Relaxed crystal structures

KNaMnSi4O10 (P-1), relaxed in r2SCAN+U:
{"group": "P-1", "cell": {"a": 6.999, "b": 8.176, "c": 9.986, "alpha": 105.79, "beta": 99.19, "gamma": 114.75}, "sites": [["K", "2i", 0.1654, 0.298, 0.4908], ["Na", "2i", 0.1605, 0.6258, 0.9103], ["Mn", "2i", 0.3399, 0.3933, 0.0911], ["Si", "2i", 0.0631, 0.8615, 0.2324], ["Si", "2i", 0.2921, 0.6764, 0.3694], ["Si", "2i", 0.3687, 0.1348, 0.7683], ["Si", "2i", 0.4617, 0.7962, 0.7126], ["O", "2i", 0.0337, 0.2851, 0.933], ["O", "2i", 0.1092, 0.0757, 0.7063], ["O", "2i", 0.1238, 0.764, 0.3444], ["O", "2i", 0.1943, 0.4613, 0.2563], ["O", "2i", 0.2784, 0.0708, 0.2693], ["O", "2i", 0.3264, 0.6836, 0.5367], ["O", "2i", 0.3683, 0.9412, 0.7842], ["O", "2i", 0.421, 0.6362, 0.7809], ["O", "2i", 0.4663, 0.1721, 0.6345], ["O", "2i", 0.4995, 0.3218, 0.9166]]}

K2Mn2Fe8TiO17 (R-3m), relaxed in r2SCAN+U:
{"group": "R-3m", "cell": {"a": 6.012, "c": 35.718}, "sites": [["K", "6c", 0, 0, 0.174], ["Ti", "3a", 0, 0, 0], ["Mn", "6c", 0, 0, 0.3493], ["Fe", "18h", 0.8326, 0.1674, 0.0708], ["Fe", "6c", 0, 0, 0.4489], ["O", "18h", 0.1482, 0.8518, 0.0343], ["O", "6c", 0, 0, 0.2931], ["O", "6c", 0, 0, 0.0985], ["O", "18h", 0.1627, 0.8373, 0.2342], ["O", "3b", 0, 0, 0.5]]}

RbKMnFe4O9 (Cmcm), relaxed in r2SCAN+U:
{"group": "Cmcm", "cell": {"a": 5.876, "b": 10.298, "c": 14.005}, "sites": [["K", "4c", 0, 0.7064, 0.25], ["Rb", "4c", 0, 0.3629, 0.25], ["Mn", "4b", 0, 0.5, 0], ["Fe", "8d", 0.25, 0.25, 0], ["Fe", "8f", 0, 0.0068, 0.1194], ["O", "4c", 0, -0.0198, 0.25], ["O", "8f", 0, 0.6583, 0.0715], ["O", "8f", 0, 0.179, 0.084], ["O", "16h", 0.2646, 0.9196, 0.0751]]}

RbKMnFe4O9 (P-1), relaxed in r2SCAN+U:
{"group": "P-1", "cell": {"a": 5.908, "b": 5.92, "c": 13.978, "alpha": 90.09, "beta": 90.47, "gamma": 119.64}, "sites": [["Rb", "2i", 0.2128, 0.3958, 0.7488], ["K", "2i", 0.0968, 0.2137, 0.2491], ["Mn", "1a", 0, 0, 0], ["Mn", "1h", 0.5, 0.5, 0.5], ["Fe", "1b", 0, 0, 0.5], ["Fe", "1c", 0, 0.5, 0], ["Fe", "1e", 0.5, 0.5, 0], ["Fe", "1g", 0, 0.5, 0.5], ["Fe", "2i", 0.4867, 0.9892, 0.3814], ["Fe", "2i", 0.4977, 0.9964, 0.8811], ["O", "2i", 0.1422, 0.8224, 0.4169], ["O", "2i", 0.1485, 0.8364, 0.0801], ["O", "2i", 0.1603, 0.3173, 0.0707], ["O", "2i", 0.1802, 0.3401, 0.4281], ["O", "2i", 0.3103, 0.1615, 0.9214], ["O", "2i", 0.3269, 0.6573, 0.9238], ["O", "2i", 0.3386, 0.19, 0.5773], ["O", "2i", 0.3433, 0.6606, 0.5732], ["O", "2i", 0.4742, 0.9743, 0.7494]]}

CsKMnFe4O9 (Cmcm), relaxed in r2SCAN+U:
{"group": "Cmcm", "cell": {"a": 5.889, "b": 10.286, "c": 14.247}, "sites": [["K", "4c", 0, 0.6888, 0.25], ["Cs", "4c", 0, 0.3503, 0.25], ["Mn", "4b", 0, 0.5, 0], ["Fe", "8d", 0.25, 0.25, 0], ["Fe", "8f", 0, 0.0053, 0.1195], ["O", "4c", 0, 0.9877, 0.25], ["O", "8f", 0, 0.6586, 0.0705], ["O", "8f", 0, 0.1761, 0.0806], ["O", "16h", 0.2643, 0.9198, 0.0739]]}

CsKMnFe4O9 (Cmcm), relaxed in r2SCANh:
{"group": "Cmcm", "cell": {"a": 5.851, "b": 10.224, "c": 14.205}, "sites": [["K", "4c", 0, 0.683, 0.25], ["Cs", "4c", 0, 0.3466, 0.25], ["Mn", "4b", 0, 0.5, 0], ["Fe", "8d", 0.25, 0.25, 0], ["Fe", "8f", 0, 0.0051, 0.1196], ["O", "4c", 0, 0.9904, 0.25], ["O", "8f", 0, 0.6583, 0.0703], ["O", "8f", 0, 0.1753, 0.0799], ["O", "16h", 0.2645, 0.9201, 0.074]]}

CsKMnGa4O9 (Cmcm), relaxed in r2SCAN+U:
{"group": "Cmcm", "cell": {"a": 5.815, "b": 10.174, "c": 14.11}, "sites": [["K", "4c", 0, 0.6878, 0.25], ["Cs", "4c", 0, 0.3489, 0.25], ["Mn", "4b", 0, 0.5, 0], ["Ga", "8d", 0.25, 0.25, 0], ["Ga", "8f", 0, 0.0066, 0.1193], ["O", "4c", 0, 0.9894, 0.25], ["O", "8f", 0, 0.6616, 0.0685], ["O", "8f", 0, 0.1779, 0.0798], ["O", "16h", 0.261, 0.9192, 0.0754]]}

CsKMnAl4O9 (Cmcm), relaxed in r2SCAN+U:
{"group": "Cmcm", "cell": {"a": 5.632, "b": 9.872, "c": 13.845}, "sites": [["K", "4c", 0, 0.6648, 0.25], ["Cs", "4c", 0, 0.3339, 0.25], ["Mn", "4b", 0, 0.5, 0], ["Al", "8d", 0.25, 0.25, 0], ["Al", "8f", 0, 0.0055, 0.121], ["O", "4c", 0, 1.0025, 0.25], ["O", "8f", 0, 0.6669, 0.0667], ["O", "8f", 0, 0.172, 0.0763], ["O", "16h", 0.2542, 0.9165, 0.0767]]}

RbKMnAl4O9 (Cmcm), relaxed in r2SCAN+U:
{"group": "Cmcm", "cell": {"a": 5.617, "b": 9.834, "c": 13.666}, "sites": [["K", "4c", 0, 0.6708, 0.25], ["Rb", "4c", 0, 0.3368, 0.25], ["Mn", "4b", 0, 0.5, 0], ["Al", "8d", 0.25, 0.25, 0], ["Al", "8f", 0, 0.0055, 0.1213], ["O", "4c", 0, 0.0004, 0.25], ["O", "8f", 0, 0.6669, 0.0674], ["O", "8f", 0, 0.1733, 0.0783], ["O", "16h", 0.2555, 0.9159, 0.0782]]}

CsKMn3Al2O9 (Cmcm), relaxed in r2SCAN+U:
{"group": "Cmcm", "cell": {"a": 5.664, "b": 10.654, "c": 13.821}, "sites": [["K", "4c", 0, 0.616, 0.25], ["Cs", "4c", 0, 0.3192, 0.25], ["Mn", "4b", 0, 0.5, 0], ["Mn", "8d", 0.25, 0.25, 0], ["Al", "8f", 0, 0.0144, 0.1225], ["O", "4c", 0, 0.0278, 0.25], ["O", "8f", 0, 0.6621, 0.0636], ["O", "8f", 0, 0.1719, 0.0745], ["O", "16h", 0.2603, 0.9372, 0.0846]]}

RbKMnAl4O9 (Cm), relaxed in r2SCAN+U:
{"group": "Cm", "cell": {"a": 9.834, "b": 5.618, "c": 6.833, "beta": 89.87}, "sites": [["K", "2a", 0.667, 0, 0.528], ["Rb", "2a", 0.3351, 0, 0.4794], ["Mn", "2a", 0.5019, 0, -0.0005], ["Al", "4b", 0.2516, 0.2504, -0.0004], ["Al", "2a", 0.0067, 0, 0.2421], ["Al", "2a", 0.9968, 0, 0.7559], ["O", "2a", 0.0022, 0, 0.4988], ["O", "2a", 0.6687, 0, 0.1369], ["O", "2a", 0.3353, 0, 0.8665], ["O", "2a", 0.174, 0, 0.1537], ["O", "2a", 0.8282, 0, 0.8412], ["O", "4b", 0.9177, 0.2547, 0.1542], ["O", "4b", 0.0864, 0.2565, 0.8412]]}

RbKMnAl4O9 (C2/m), relaxed in r2SCAN+U:
{"group": "C2/m", "cell": {"a": 9.837, "b": 5.62, "c": 13.656, "beta": 89.91}, "sites": [["K", "4i", 0.3344, 0, 0.9866], ["Rb", "4i", 0.6663, 0, 0.5105], ["Mn", "4i", 0.4994, 0, 0.2474], ["Al", "8j", 0.2492, 0.2501, 0.2472], ["Al", "4i", 0.0043, 0, 0.3704], ["Al", "4i", 0.9943, 0, 0.1274], ["O", "2a", 0, 0, 0], ["O", "2c", 0, 0, 0.5], ["O", "4i", 0.6658, 0, 0.3146], ["O", "4i", 0.3323, 0, 0.1793], ["O", "4i", 0.1716, 0, 0.3256], ["O", "4i", 0.8259, 0, 0.1693], ["O", "8j", 0.9151, 0.2546, 0.3258], ["O", "8j", 0.0837, 0.2566, 0.1693]]}

CsKMnGa4O9 (Cm), relaxed in r2SCAN+U:
{"group": "Cm", "cell": {"a": 10.208, "b": 5.794, "c": 7.074, "beta": 89.8}, "sites": [["K", "2a", 0.667, 0, 0.535], ["Cs", "2a", 0.3391, 0, 0.4841], ["Mn", "2a", 0.5075, 0, 0.0002], ["Ga", "4b", 0.2566, 0.2514, -0.0004], ["Ga", "2a", 0.0131, 0, 0.2394], ["Ga", "2a", 1.001, 0, 0.7602], ["O", "2a", 0.0099, 0, 0.4993], ["O", "2a", 0.6692, 0, 0.1378], ["O", "2a", 0.3465, 0, 0.8716], ["O", "2a", 0.1819, 0, 0.1523], ["O", "2a", 0.8287, 0, 0.8362], ["O", "4b", 0.9267, 0.2603, 0.1501], ["O", "4b", 0.0883, 0.2646, 0.8423]]}
